Relaxed point defects in CePt8 (R32)

Each is one defect in a periodic cell, named by the atoms that it adds and removes. Nearby atoms may have rearranged, and its site needn't be the most stable one. Unless it was free, the lattice is the bulk crystal's, which may come from another functional.

One Pt vacancy (Ce8Pt63), relaxed in r2SCAN:
71
Lattice="-7.1632 -4.1357 6.9535 0 8.2714 6.9535 -7.1632 4.1357 -6.9535" pbc="T T T"
Ce -7.258 4.139 -3.916
Pt -4.568 3.362 -3.452
Pt -7.695 2.634 -1.373
Pt -8.247 5.384 -1.264
Pt -2.555 0.846 -1.183
Pt -5.17 1.819 -1.219
Pt -3.013 3.636 -1.225
Pt -5.591 4.472 -1.24
Pt -6.141 7.051 -1.167
Pt -6.592 9.803 -1.215
Pt -9.708 0.844 -1.134
Pt -12.312 1.817 -1.118
Pt -10.177 3.578 -1.103
Pt -8.765 8.027 -1.138
Pt -14.319 0 0
Pt -7.162 0 0
Pt -3.594 6.191 -0.011
Pt -6.591 2.621 1.096
Pt -8.737 4.398 1.234
Pt -4.647 0.839 1.261
Pt -2.002 1.743 1.305
Pt -6.11 5.315 1.312
Pt -8.175 7.038 1.33
Pt -5.543 7.925 1.336
Pt -7.669 9.787 1.264
Pt -11.786 0.833 1.356
Pt -9.135 1.747 1.36
Pt -11.257 3.589 1.354
Pt -4.116 3.571 1.4
Ce -7.066 -0.007 3.03
Ce -10.697 6.244 3.036
Ce -3.711 6.053 3.05
Pt -9.146 10.147 3.439
Pt -9.146 -1.876 3.515
Pt -4.187 -0.572 3.467
Pt -7.754 2.769 3.462
Pt -0.868 2.756 3.498
Pt -12.75 4.136 3.477
Pt -7.754 5.503 3.492
Pt -0.868 5.516 3.455
Pt -4.187 8.843 3.487
Ce -10.697 2.027 3.918
Ce -3.711 2.219 3.903
Ce -7.066 8.278 3.924
Pt -5.543 0.347 5.618
Pt -8.175 1.234 5.623
Pt -6.11 2.956 5.641
Pt -11.257 4.683 5.6
Pt -4.116 4.7 5.553
Pt -9.135 6.525 5.594
Pt -2.002 6.528 5.648
Pt -11.786 7.438 5.598
Pt -7.669 -1.515 5.689
Pt -8.737 3.874 5.72
Pt -4.647 7.432 5.693
Pt -6.591 5.65 5.857
Pt -3.594 2.08 6.965
Pt -8.765 0.244 8.091
Pt -6.141 1.22 8.121
Pt -10.177 4.693 8.057
Pt -12.312 6.455 8.071
Pt -9.708 7.427 8.088
Pt -2.555 7.425 8.137
Pt -6.592 -1.532 8.168
Pt -8.247 2.887 8.217
Pt -5.591 3.799 8.194
Pt -3.013 4.635 8.178
Pt -5.17 6.452 8.172
Pt -7.695 5.638 8.327
Pt -4.568 4.91 10.405
Ce -7.258 4.133 10.869
